Relaxed surfaces of NiTi11O24 (Immm)

Miller indices refer to the conventional cell with roughly a = 6.5 Å, b = 6.5 Å, c = 17.8 Å. A slab's termination, or an adsorbate's site, needn't be the most stable one. Unless it was free, the lattice is the bulk crystal's, which may come from another functional.

A (100) slab (3 Ni, 72 O and 33 Ti atoms), relaxed in r2SCAN+U:
108
Lattice="6.4741 0 0 0 17.7441 0 0 0 23.7733" pbc="T T F"
O 6.471 2.964 7.433
O 6.471 5.95 7.434
O 0.001 8.872 7.422
O 6.47 11.793 7.435
O 6.473 14.78 7.434
O 6.471 0 7.487
Ti 0 1.504 8.533
O 2.033 1.484 8.476
O 4.437 1.486 8.47
O 2.03 4.449 8.483
O 4.44 4.45 8.488
Ti 6.471 4.452 8.505
O 2.04 7.434 8.545
O 4.429 7.433 8.542
Ti 6.472 7.43 8.528
Ti 0.004 10.316 8.528
O 2.041 10.313 8.542
O 4.432 10.31 8.542
O 2.029 13.293 8.484
O 4.44 13.295 8.483
Ti 6.472 13.296 8.506
Ti 6.47 16.242 8.533
O 2.03 16.258 8.479
O 4.435 16.256 8.469
Ni 3.236 8.872 8.74
Ti 3.238 2.972 8.766
Ti 3.231 5.96 8.791
Ti 3.241 11.783 8.79
Ti 3.23 14.768 8.765
Ti 3.237 17.742 8.754
O 6.465 0.004 9.991
O 6.473 2.961 9.958
O 0 5.894 9.959
O 6.472 8.87 9.959
O 6.473 11.848 9.96
O 6.469 14.783 9.959
O 3.237 0 10.592
O 3.235 2.924 10.61
O 3.231 5.904 10.62
O 3.234 8.872 10.604
O 3.236 11.838 10.62
O 3.236 14.816 10.609
Ni 6.47 0 11.887
O 1.286 1.39 11.886
O 5.181 1.391 11.891
Ti 3.203 1.456 11.888
Ti 6.435 2.901 11.888
O 1.318 4.393 11.886
Ti 3.199 4.438 11.888
O 5.151 4.393 11.886
Ti 6.444 5.901 11.885
O 1.299 7.379 11.888
Ti 3.208 7.427 11.888
O 5.165 7.379 11.886
Ti 6.454 8.874 11.885
Ti 3.228 10.314 11.888
O 1.301 10.364 11.888
O 5.168 10.367 11.887
Ti 0.003 11.846 11.887
Ti 3.248 13.303 11.887
O 5.152 13.35 11.887
O 1.32 13.35 11.887
Ti 0.016 14.845 11.89
Ti 3.247 16.285 11.886
O 1.29 16.353 11.883
O 5.183 16.353 11.886
O 3.234 2.925 13.164
O 3.233 5.903 13.154
O 3.237 8.871 13.171
O 3.235 11.838 13.154
O 3.236 14.817 13.163
O 3.234 17.742 13.18
O 0.002 2.96 13.813
O 0 5.894 13.814
O 6.471 8.873 13.816
O 6.473 11.849 13.816
O 6.47 14.781 13.814
O 6.469 17.741 13.78
Ti 3.233 0 15.019
Ti 3.236 2.973 15.009
Ti 3.235 5.958 14.984
Ni 3.234 8.87 15.034
Ti 3.237 11.782 14.984
Ti 3.234 14.77 15.008
Ti 6.472 1.505 15.242
O 2.039 7.432 15.232
O 4.43 7.43 15.232
Ti 6.472 7.43 15.247
O 2.04 10.308 15.232
O 4.431 10.31 15.231
Ti 6.471 10.314 15.246
Ti 6.47 16.239 15.243
O 2.032 1.484 15.299
O 4.437 1.486 15.298
O 2.03 4.448 15.292
O 4.442 4.448 15.288
Ti 6.473 4.451 15.267
O 2.03 13.294 15.287
O 4.44 13.293 15.288
Ti 6.473 13.291 15.269
O 2.031 16.258 15.296
O 4.435 16.257 15.301
O 6.471 -0.002 16.285
O 6.471 2.962 16.339
O 6.473 5.951 16.339
O 6.472 11.793 16.341
O 6.473 14.779 16.341
O 6.471 8.872 16.352

A (100) slab (3 Ni, 72 O and 33 Ti atoms), relaxed in r2SCAN+U:
108
Lattice="6.4741 0 0 0 17.7441 0 0 0 23.7733" pbc="T T F"
O 6.471 0 6.138
O 6.472 5.947 6.127
O 6.471 8.872 6.117
O 6.471 11.796 6.127
O 6.471 2.972 6.155
O 6.471 14.771 6.155
O 2.015 1.466 7.144
O 4.454 1.467 7.145
O 2.014 16.277 7.144
O 4.454 16.277 7.144
O 2.029 4.434 7.188
O 4.441 4.433 7.189
Ti 6.472 4.502 7.206
O 2.03 7.398 7.208
O 4.439 7.398 7.209
Ti 6.472 7.437 7.225
O 2.03 10.345 7.208
O 4.439 10.345 7.208
Ti 6.471 10.306 7.225
Ti 6.471 13.241 7.205
O 2.028 13.31 7.188
O 4.44 13.31 7.188
Ni 3.234 8.872 7.339
Ti 3.235 0 7.447
Ti 6.472 1.634 7.354
Ti 6.471 16.109 7.354
Ti 3.234 2.992 7.459
Ti 3.235 5.982 7.498
Ti 3.234 11.761 7.498
Ti 3.233 14.751 7.458
O 6.471 -0.001 8.678
O 0 2.945 8.679
O 6.47 5.882 8.667
O 6.472 8.872 8.659
O 6.471 11.861 8.667
O 6.47 14.797 8.679
O 3.234 0 9.286
O 3.232 2.931 9.302
O 3.233 5.902 9.329
O 3.234 11.841 9.329
O 3.234 14.812 9.302
O 3.233 8.872 9.353
Ni 6.47 -0.001 10.521
O 1.282 1.391 10.58
O 5.183 1.393 10.582
Ti 3.213 1.468 10.575
O 1.308 4.381 10.62
O 5.158 4.381 10.621
Ti 3.208 4.476 10.598
Ti 6.455 5.916 10.591
O 1.281 7.369 10.613
O 5.183 7.371 10.613
Ti 3.225 7.488 10.611
Ti 6.471 8.872 10.602
Ti 3.238 10.255 10.611
O 1.283 10.373 10.613
O 5.185 10.374 10.613
Ti 0.003 11.828 10.592
Ti 3.246 13.267 10.598
O 1.309 13.362 10.621
O 5.159 13.362 10.62
Ti 3.246 16.275 10.575
O 1.284 16.35 10.582
O 5.185 16.351 10.581
Ti 6.443 2.921 10.717
Ti 0.012 14.822 10.717
O 3.233 -0.001 11.876
O 3.233 2.919 11.863
O 3.233 5.898 11.879
O 3.233 8.872 11.867
O 3.234 11.845 11.879
O 3.234 14.824 11.863
O 6.471 -0.001 12.412
O 0 2.92 12.58
O 6.471 5.872 12.573
O 6.471 8.871 12.564
O 6.471 11.871 12.573
O 6.47 14.823 12.58
Ti 3.235 -0.001 13.715
Ti 3.235 2.987 13.705
Ti 3.235 5.977 13.71
Ti 3.234 11.766 13.71
Ti 3.233 14.756 13.705
Ni 3.234 8.871 13.881
O 2.021 1.473 13.999
O 4.449 1.473 13.995
O 2.025 4.426 14.012
O 4.445 4.426 14.011
Ti 6.472 4.531 14.021
O 2.031 7.395 14.007
O 4.438 7.395 14.006
Ti 6.471 7.441 13.983
O 2.031 10.348 14.007
O 4.438 10.348 14.006
Ti 6.471 10.302 13.983
Ti 6.47 13.212 14.022
O 2.024 13.317 14.011
O 4.443 13.317 14.012
O 2.02 16.27 13.996
O 4.448 16.27 13.997
Ti 6.472 1.585 14.1
Ti 6.471 16.158 14.1
O 6.471 -0.001 15.025
O 6.472 5.949 15.106
O 6.471 8.871 15.097
O 6.471 11.793 15.106
O 6.471 2.992 15.153
O 6.471 14.751 15.153

A (100) slab with H added as an adsorbate (1 H, 3 Ni, 72 O and 33 Ti atoms, net moment 1 μB), relaxed in r2SCAN+U with the first 36 atoms held:
109
Lattice="6.4741 0 0 0 17.7441 0 0 0 23.7733" pbc="T T F"
O 6.471 0 6.138
O 6.472 5.947 6.127
O 6.471 8.872 6.117
O 6.471 11.796 6.127
O 6.471 2.972 6.155
O 6.471 14.771 6.155
O 2.015 1.466 7.144
O 4.454 1.467 7.145
O 2.014 16.277 7.144
O 4.454 16.277 7.144
O 2.029 4.434 7.188
O 4.441 4.433 7.189
Ti 6.472 4.502 7.206
O 2.03 7.398 7.208
O 4.439 7.398 7.209
Ti 6.472 7.437 7.225
O 2.03 10.345 7.208
O 4.439 10.345 7.208
Ti 6.471 10.306 7.225
Ti 6.471 13.241 7.205
O 2.028 13.31 7.188
O 4.44 13.31 7.188
Ni 3.234 8.872 7.339
Ti 3.235 0 7.447
Ti 6.472 1.634 7.354
Ti 6.471 16.109 7.354
Ti 3.234 2.992 7.459
Ti 3.235 5.982 7.498
Ti 3.234 11.761 7.498
Ti 3.233 14.751 7.458
O 6.471 -0.001 8.678
O 0 2.945 8.679
O 6.47 5.882 8.667
O 6.472 8.872 8.659
O 6.471 11.861 8.667
O 6.47 14.797 8.679
O 3.235 -0.001 9.285
O 3.232 2.929 9.301
O 3.235 5.901 9.329
O 3.237 11.842 9.329
O 3.239 14.814 9.301
O 3.234 8.872 9.352
Ni 6.47 -0.002 10.593
O 1.278 1.393 10.589
O 5.183 1.399 10.599
Ti 3.173 1.468 10.581
Ti 6.397 2.911 10.639
O 1.306 4.382 10.606
O 5.158 4.376 10.617
Ti 3.18 4.474 10.601
Ti 6.454 5.916 10.608
O 1.281 7.369 10.614
O 5.183 7.372 10.616
Ti 3.227 7.487 10.61
Ti 6.473 8.872 10.602
Ti 3.241 10.256 10.611
O 1.285 10.372 10.615
O 5.187 10.374 10.616
Ti 0.008 11.828 10.608
Ti 3.272 13.269 10.601
O 1.311 13.364 10.608
O 5.162 13.366 10.614
Ti 0.054 14.831 10.639
O 1.284 16.343 10.591
Ti 3.279 16.275 10.581
O 5.189 16.346 10.597
O 3.229 0 11.871
O 3.222 2.92 11.87
O 3.232 5.896 11.879
O 3.234 8.872 11.867
O 3.237 11.848 11.879
O 3.229 14.822 11.87
O 0.025 2.925 12.548
O 0.007 14.817 12.549
O 0.007 -0.001 12.552
O 0 5.868 12.571
O 6.473 8.872 12.568
O 0 11.875 12.571
Ti 3.26 0 13.701
Ti 3.234 2.981 13.716
Ti 3.24 5.973 13.71
Ti 3.238 11.77 13.71
Ti 3.228 14.762 13.716
Ti 0.009 1.577 13.886
Ni 3.236 8.872 13.88
Ti 0.004 16.166 13.887
O 4.455 1.479 13.997
O 2.031 4.429 14.026
O 4.449 4.421 14.011
Ti 0.003 4.509 14.034
Ti 0.001 7.437 13.985
O 2.034 7.392 14.009
O 4.441 7.395 14.008
O 4.44 10.349 14.008
Ti 6.473 10.306 13.986
O 2.033 10.351 14.009
Ti 6.472 13.233 14.035
O 2.027 13.315 14.021
O 4.444 13.32 14.017
O 2.034 16.276 14.048
O 4.453 16.265 14.002
O 2.036 1.466 14.053
O 6.431 0 15.148
O 0.004 2.935 15.064
O 6.472 5.94 15.108
O 0.001 8.871 15.098
O 6.47 11.802 15.109
O 0.005 14.808 15.065
H 0.446 0 15.973

A (100) slab with H added as an adsorbate (1 H, 3 Ni, 72 O and 33 Ti atoms, net moment 1 μB), relaxed in r2SCAN+U with the first 36 atoms held:
109
Lattice="6.4741 0 0 0 17.7441 0 0 0 23.7733" pbc="T T F"
O 6.471 0 6.138
O 6.472 5.947 6.127
O 6.471 8.872 6.117
O 6.471 11.796 6.127
O 6.471 2.972 6.155
O 6.471 14.771 6.155
O 2.015 1.466 7.144
O 4.454 1.467 7.145
O 2.014 16.277 7.144
O 4.454 16.277 7.144
O 2.029 4.434 7.188
O 4.441 4.433 7.189
Ti 6.472 4.502 7.206
O 2.03 7.398 7.208
O 4.439 7.398 7.209
Ti 6.472 7.437 7.225
O 2.03 10.345 7.208
O 4.439 10.345 7.208
Ti 6.471 10.306 7.225
Ti 6.471 13.241 7.205
O 2.028 13.31 7.188
O 4.44 13.31 7.188
Ni 3.234 8.872 7.339
Ti 3.235 0 7.447
Ti 6.472 1.634 7.354
Ti 6.471 16.109 7.354
Ti 3.234 2.992 7.459
Ti 3.235 5.982 7.498
Ti 3.234 11.761 7.498
Ti 3.233 14.751 7.458
O 6.471 -0.001 8.678
O 0 2.945 8.679
O 6.47 5.882 8.667
O 6.472 8.872 8.659
O 6.471 11.861 8.667
O 6.47 14.797 8.679
O 3.234 -0.001 9.289
O 3.235 2.932 9.303
O 3.235 5.903 9.327
O 3.234 8.872 9.348
O 3.235 11.84 9.326
O 3.236 14.812 9.303
Ni 6.472 0 10.594
O 1.284 1.399 10.603
O 5.185 1.399 10.605
Ti 3.214 1.465 10.586
O 1.308 4.396 10.615
O 5.162 4.396 10.617
Ti 3.21 4.47 10.601
Ti 6.456 5.902 10.555
O 1.281 7.371 10.609
O 5.185 7.373 10.611
Ti 3.222 7.486 10.605
Ti 6.469 8.872 10.603
Ti 3.24 10.258 10.605
O 1.283 10.371 10.609
O 5.187 10.372 10.612
Ti 0.01 11.842 10.554
O 1.308 13.348 10.615
Ti 3.255 13.274 10.6
O 5.162 13.347 10.617
O 1.284 16.343 10.604
Ti 3.254 16.278 10.586
O 5.186 16.345 10.605
Ti 6.445 2.9 10.703
Ti 0.022 14.844 10.704
O 3.235 0 11.878
O 3.236 2.928 11.868
O 3.233 5.901 11.878
O 3.232 8.871 11.86
O 3.233 11.843 11.878
O 3.233 14.816 11.867
O 6.473 -0.001 12.542
O 0.001 2.961 12.566
O 0.001 5.913 12.581
O 0.002 8.871 12.588
O 0.001 11.83 12.581
O 0 14.782 12.566
Ti 3.236 0 13.716
Ti 3.238 2.974 13.716
Ti 3.241 5.966 13.706
Ti 3.24 11.779 13.706
Ti 3.236 14.77 13.716
Ti 0.002 7.314 13.866
Ni 3.241 8.872 13.862
Ti 0.002 10.428 13.862
Ti 0 1.462 13.978
O 2.033 1.48 14.017
O 4.441 1.48 14.018
O 2.029 4.43 14.022
O 4.449 4.43 14.019
O 2.035 7.392 14.018
O 4.447 7.392 14.002
O 2.034 10.351 14.018
O 4.447 10.352 14.001
O 2.028 13.313 14.023
O 4.448 13.313 14.019
O 2.033 16.263 14.018
O 4.441 16.262 14.017
Ti 6.473 16.28 13.979
Ti 0.003 4.423 14.065
Ti 0.002 13.318 14.067
O 0 0 15.064
O 6.473 2.939 15.099
O 0.005 5.95 15.095
O 6.469 8.873 15.141
O 0.003 11.792 15.094
O 0 14.804 15.099
H 0.162 8.875 16.084

A (100) slab with H added as an adsorbate (1 H, 3 Ni, 72 O and 33 Ti atoms, net moment 1 μB), relaxed in r2SCAN+U with the first 36 atoms held:
109
Lattice="6.4741 0 0 0 17.7441 0 0 0 23.7733" pbc="T T F"
O 6.471 0 6.138
O 6.472 5.947 6.127
O 6.471 8.872 6.117
O 6.471 11.796 6.127
O 6.471 2.972 6.155
O 6.471 14.771 6.155
O 2.015 1.466 7.144
O 4.454 1.467 7.145
O 2.014 16.277 7.144
O 4.454 16.277 7.144
O 2.029 4.434 7.188
O 4.441 4.433 7.189
Ti 6.472 4.502 7.206
O 2.03 7.398 7.208
O 4.439 7.398 7.209
Ti 6.472 7.437 7.225
O 2.03 10.345 7.208
O 4.439 10.345 7.208
Ti 6.471 10.306 7.225
Ti 6.471 13.241 7.205
O 2.028 13.31 7.188
O 4.44 13.31 7.188
Ni 3.234 8.872 7.339
Ti 3.235 0 7.447
Ti 6.472 1.634 7.354
Ti 6.471 16.109 7.354
Ti 3.234 2.992 7.459
Ti 3.235 5.982 7.498
Ti 3.234 11.761 7.498
Ti 3.233 14.751 7.458
O 6.471 -0.001 8.678
O 0 2.945 8.679
O 6.47 5.882 8.667
O 6.472 8.872 8.659
O 6.471 11.861 8.667
O 6.47 14.797 8.679
O 3.23 -0.001 9.283
O 3.229 2.933 9.298
O 3.229 5.908 9.33
O 3.227 11.845 9.33
O 3.229 14.811 9.302
O 3.224 8.864 9.353
Ni 6.468 17.741 10.519
O 1.28 1.386 10.578
O 5.18 1.387 10.575
Ti 3.211 1.48 10.571
O 1.302 4.378 10.624
O 5.157 4.376 10.616
Ti 3.209 4.483 10.606
Ti 6.455 5.905 10.61
O 1.277 7.374 10.636
O 5.182 7.373 10.618
Ti 3.225 7.477 10.63
Ti 6.464 8.863 10.603
Ti 3.235 10.246 10.594
O 1.281 10.379 10.627
O 5.181 10.375 10.595
Ti 6.469 11.824 10.585
Ti 3.249 13.277 10.583
O 1.31 13.356 10.641
O 5.155 13.361 10.61
O 1.281 16.345 10.584
Ti 3.247 16.29 10.569
O 5.183 16.35 10.573
Ti 6.441 2.917 10.719
Ti 0.012 14.824 10.724
O 3.23 0.001 11.871
O 3.23 2.916 11.855
O 3.234 5.894 11.871
O 3.253 8.888 11.868
O 3.262 11.846 11.889
O 3.246 14.833 11.859
O 6.465 17.734 12.411
O 6.461 2.893 12.58
O 6.445 5.844 12.578
O 6.441 8.895 12.573
O 6.413 11.859 12.586
O 6.437 14.823 12.58
Ti 3.221 0.029 13.709
Ti 3.223 2.995 13.706
Ti 3.212 5.976 13.728
Ti 3.114 11.887 13.691
Ti 3.247 14.821 13.693
Ni 3.209 8.818 13.857
Ti 0.124 10.301 13.942
O 2.004 1.451 13.997
O 4.44 1.452 13.998
O 2.003 4.377 14.012
O 4.435 4.376 14.019
Ti 6.456 4.504 14.034
O 1.95 7.272 13.996
O 4.467 7.276 14.043
Ti 6.441 7.392 14.02
O 2.024 10.431 14.007
Ti 6.399 13.204 14.045
O 1.988 13.348 13.97
O 2.011 16.268 13.996
O 4.443 16.277 13.999
Ti 6.459 1.568 14.101
O 4.402 13.34 14.061
Ti 6.472 16.155 14.105
O 4.461 10.441 14.305
O 6.462 17.727 15.036
O 6.457 5.896 15.138
O 6.472 8.885 15.089
O 0.02 11.815 15.128
O 6.458 2.959 15.166
O 6.459 14.751 15.165
H 4.58 10.429 15.267

A (100) slab with H added as an adsorbate (1 H, 3 Ni, 72 O and 33 Ti atoms, net moment 1 μB), relaxed in r2SCAN+U with the first 36 atoms held:
109
Lattice="6.4741 0 0 0 17.7441 0 0 0 23.7733" pbc="T T F"
O 6.471 0 6.138
O 6.472 5.947 6.127
O 6.471 8.872 6.117
O 6.471 11.796 6.127
O 6.471 2.972 6.155
O 6.471 14.771 6.155
O 2.015 1.466 7.144
O 4.454 1.467 7.145
O 2.014 16.277 7.144
O 4.454 16.277 7.144
O 2.029 4.434 7.188
O 4.441 4.433 7.189
Ti 6.472 4.502 7.206
O 2.03 7.398 7.208
O 4.439 7.398 7.209
Ti 6.472 7.437 7.225
O 2.03 10.345 7.208
O 4.439 10.345 7.208
Ti 6.471 10.306 7.225
Ti 6.471 13.241 7.205
O 2.028 13.31 7.188
O 4.44 13.31 7.188
Ni 3.234 8.872 7.339
Ti 3.235 0 7.447
Ti 6.472 1.634 7.354
Ti 6.471 16.109 7.354
Ti 3.234 2.992 7.459
Ti 3.235 5.982 7.498
Ti 3.234 11.761 7.498
Ti 3.233 14.751 7.458
O 6.471 -0.001 8.678
O 0 2.945 8.679
O 6.47 5.882 8.667
O 6.472 8.872 8.659
O 6.471 11.861 8.667
O 6.47 14.797 8.679
O 3.229 -0.001 9.289
O 3.229 2.929 9.304
O 3.23 5.913 9.331
O 3.23 11.837 9.333
O 3.232 14.814 9.306
O 3.228 8.867 9.361
O 1.282 1.392 10.601
O 5.176 1.393 10.598
Ti 3.207 1.471 10.582
O 1.31 4.39 10.616
O 5.152 4.388 10.608
Ti 3.208 4.47 10.585
Ti 6.456 5.899 10.605
O 1.285 7.378 10.627
O 5.179 7.374 10.607
Ti 3.229 7.483 10.624
Ti 6.468 8.865 10.585
Ti 3.241 10.25 10.602
O 1.29 10.369 10.618
O 5.182 10.375 10.595
Ti 0.003 11.835 10.584
Ti 3.252 13.284 10.574
O 5.151 13.345 10.604
O 1.317 13.35 10.625
O 1.285 16.341 10.606
Ti 3.25 16.288 10.581
O 5.179 16.347 10.594
Ni 6.467 17.741 10.594
Ti 6.437 2.896 10.694
Ti 0.015 14.844 10.699
O 3.229 0.001 11.883
O 3.229 2.926 11.87
O 3.235 5.896 11.882
O 3.266 8.884 11.892
O 3.251 11.842 11.901
O 3.245 14.822 11.873
O 6.463 2.944 12.547
O 6.426 14.78 12.546
O 6.465 17.733 12.536
O 6.447 5.892 12.567
O 6.438 8.885 12.557
O 6.456 11.83 12.566
Ti 3.219 0.023 13.713
Ti 3.227 2.969 13.711
Ti 3.198 5.924 13.702
Ti 3.107 11.892 13.689
Ti 3.245 14.828 13.705
Ni 3.213 8.805 13.894
Ti 0.141 10.308 13.907
O 2.021 1.475 14.022
O 4.425 1.474 14.017
Ti 6.461 1.47 13.978
O 2.008 4.418 14.013
O 4.424 4.42 14.019
Ti 6.452 4.46 14.023
O 2.002 7.368 13.993
Ti 6.428 7.414 13.99
O 2.069 10.325 14.009
O 1.984 13.323 13.982
O 4.391 13.29 14.05
Ti 6.396 13.258 14.035
O 2.022 16.253 14.014
O 4.427 16.266 14.025
Ti 6.469 16.263 13.975
O 4.4 7.36 14.07
O 4.436 10.321 14.252
O 6.455 2.945 15.063
O 6.456 5.938 15.096
O 6.47 8.89 15.072
O 6.463 11.779 15.084
O 6.451 14.774 15.061
O 6.462 17.732 15.053
H 4.601 10.283 15.209

A (100) slab with H added as an adsorbate (1 H, 3 Ni, 72 O and 33 Ti atoms, net moment 1 μB), relaxed in r2SCAN+U with the first 36 atoms held:
109
Lattice="6.4741 0 0 0 17.7441 0 0 0 23.7733" pbc="T T F"
O 6.471 0 6.138
O 6.472 5.947 6.127
O 6.471 8.872 6.117
O 6.471 11.796 6.127
O 6.471 2.972 6.155
O 6.471 14.771 6.155
O 2.015 1.466 7.144
O 4.454 1.467 7.145
O 2.014 16.277 7.144
O 4.454 16.277 7.144
O 2.029 4.434 7.188
O 4.441 4.433 7.189
Ti 6.472 4.502 7.206
O 2.03 7.398 7.208
O 4.439 7.398 7.209
Ti 6.472 7.437 7.225
O 2.03 10.345 7.208
O 4.439 10.345 7.208
Ti 6.471 10.306 7.225
Ti 6.471 13.241 7.205
O 2.028 13.31 7.188
O 4.44 13.31 7.188
Ni 3.234 8.872 7.339
Ti 3.235 0 7.447
Ti 6.472 1.634 7.354
Ti 6.471 16.109 7.354
Ti 3.234 2.992 7.459
Ti 3.235 5.982 7.498
Ti 3.234 11.761 7.498
Ti 3.233 14.751 7.458
O 6.471 -0.001 8.678
O 0 2.945 8.679
O 6.47 5.882 8.667
O 6.472 8.872 8.659
O 6.471 11.861 8.667
O 6.47 14.797 8.679
O 3.256 0 9.289
O 3.247 2.933 9.304
O 3.246 5.899 9.331
O 3.245 11.843 9.33
O 3.249 14.812 9.304
O 3.246 8.871 9.352
Ni 0.012 -0.001 10.509
O 1.297 1.393 10.548
O 5.193 1.387 10.598
Ti 3.279 1.471 10.573
O 1.322 4.383 10.618
O 5.172 4.374 10.633
Ti 3.264 4.475 10.602
Ti 0.015 5.913 10.592
O 1.294 7.368 10.609
O 5.197 7.368 10.618
Ti 3.245 7.487 10.611
Ti 0.004 8.871 10.601
Ti 3.248 10.256 10.61
O 1.296 10.373 10.609
O 5.198 10.374 10.617
Ti 0.021 11.828 10.592
Ti 3.275 13.268 10.602
O 1.321 13.362 10.617
O 5.172 13.366 10.629
O 1.299 16.349 10.552
Ti 3.282 16.273 10.574
O 5.196 16.359 10.597
Ti 0.04 2.916 10.724
Ti 0.048 14.825 10.722
O 3.202 0.001 11.904
O 3.23 2.914 11.869
O 3.249 5.898 11.881
O 3.246 8.871 11.867
O 3.247 11.844 11.88
O 3.237 14.828 11.868
H 1.141 0.02 12.386
O 0.174 0.008 12.459
O 0.045 2.907 12.586
O 0.016 5.871 12.575
O 0.02 8.871 12.564
O 0.017 11.871 12.572
O 0.03 14.832 12.585
Ti 3.229 2.986 13.713
Ti 3.265 5.977 13.711
Ti 3.267 11.766 13.71
Ti 3.231 14.756 13.712
Ti 3.345 -0.001 13.752
Ni 3.257 8.871 13.881
O 4.497 1.486 13.995
O 2.046 4.432 14.014
O 4.465 4.419 14.012
Ti 0.009 4.527 14.024
Ti 0.024 7.438 13.982
O 2.056 7.392 14.01
O 4.463 7.397 14.003
Ti 0.027 10.3 13.983
O 2.056 10.35 14.009
O 4.462 10.345 14.003
Ti 0.01 13.213 14.021
O 2.047 13.311 14.014
O 4.466 13.322 14.014
O 2.071 16.278 14.037
O 4.496 16.258 13.994
O 2.074 1.463 14.052
Ti 0.039 1.573 14.126
Ti 0.038 16.166 14.12
O 0.009 -0.001 15.066
O 0.014 5.948 15.107
O 0.024 8.87 15.096
O 0.014 11.794 15.104
O 0.033 2.996 15.162
O 0.042 14.748 15.157

A (100) slab with H added as an adsorbate (1 H, 3 Ni, 72 O and 33 Ti atoms, net moment 1 μB), relaxed in r2SCAN+U with the first 36 atoms held:
109
Lattice="6.4741 0 0 0 17.7441 0 0 0 23.7733" pbc="T T F"
O 6.471 0 6.138
O 6.472 5.947 6.127
O 6.471 8.872 6.117
O 6.471 11.796 6.127
O 6.471 2.972 6.155
O 6.471 14.771 6.155
O 2.015 1.466 7.144
O 4.454 1.467 7.145
O 2.014 16.277 7.144
O 4.454 16.277 7.144
O 2.029 4.434 7.188
O 4.441 4.433 7.189
Ti 6.472 4.502 7.206
O 2.03 7.398 7.208
O 4.439 7.398 7.209
Ti 6.472 7.437 7.225
O 2.03 10.345 7.208
O 4.439 10.345 7.208
Ti 6.471 10.306 7.225
Ti 6.471 13.241 7.205
O 2.028 13.31 7.188
O 4.44 13.31 7.188
Ni 3.234 8.872 7.339
Ti 3.235 0 7.447
Ti 6.472 1.634 7.354
Ti 6.471 16.109 7.354
Ti 3.234 2.992 7.459
Ti 3.235 5.982 7.498
Ti 3.234 11.761 7.498
Ti 3.233 14.751 7.458
O 6.471 -0.001 8.678
O 0 2.945 8.679
O 6.47 5.882 8.667
O 6.472 8.872 8.659
O 6.471 11.861 8.667
O 6.47 14.797 8.679
O 3.233 0.003 9.286
O 3.237 2.968 9.29
O 3.237 5.917 9.325
O 3.232 11.824 9.328
O 3.231 14.772 9.293
O 3.234 8.87 9.354
Ni 6.471 0.004 10.532
O 1.335 1.524 10.605
Ti 3.169 1.479 10.575
O 5.144 1.503 10.608
Ti 6.386 2.894 10.647
O 1.307 4.425 10.626
O 5.17 4.414 10.628
Ti 3.165 4.478 10.592
Ti 6.435 5.913 10.568
O 1.277 7.374 10.625
O 5.187 7.378 10.626
Ti 3.213 7.491 10.614
Ti 6.473 8.889 10.564
Ti 3.255 10.256 10.619
O 1.282 10.362 10.62
O 5.19 10.362 10.621
Ti 0.03 11.855 10.586
O 1.301 13.329 10.634
Ti 3.291 13.26 10.599
O 5.159 13.32 10.631
O 5.129 16.237 10.604
O 1.327 16.257 10.608
Ti 3.286 16.252 10.574
Ti 0.066 14.86 10.711
O 3.233 0.003 11.871
O 3.238 2.968 11.881
O 3.235 5.909 11.883
O 3.232 8.871 11.876
O 3.233 11.827 11.892
O 3.229 14.776 11.885
O 6.472 0.014 12.423
O 0.006 2.973 12.624
O 6.466 5.879 12.639
O 0.001 8.87 12.589
O 6.471 11.841 12.616
O 6.466 14.788 12.614
Ti 3.241 2.985 13.698
Ti 3.241 5.978 13.7
Ti 3.235 11.768 13.717
Ti 3.227 14.75 13.706
Ti 3.234 17.737 13.697
Ti 0.003 4.409 13.884
Ti 0.002 7.528 13.897
Ni 3.235 8.873 13.892
O 2.021 1.471 13.998
O 4.454 1.471 13.991
O 2.025 4.434 14.03
O 4.452 4.431 14.022
O 2.029 7.395 14.013
O 4.444 7.398 14.008
O 2.031 10.342 14.041
O 4.44 10.343 14.033
Ti 6.47 10.355 14.034
Ti 6.468 13.232 14.019
O 2.021 13.304 14.035
O 4.441 13.302 14.038
O 2.016 16.267 13.996
O 4.446 16.267 14
Ti 0.001 1.546 14.126
Ti 6.467 16.146 14.096
O 6.471 8.849 15.113
O 6.47 11.805 15.146
O 6.471 17.734 15.056
O 6.473 2.993 15.158
O 6.47 5.937 15.18
O 6.47 14.756 15.168
H 0.081 5.946 16.134
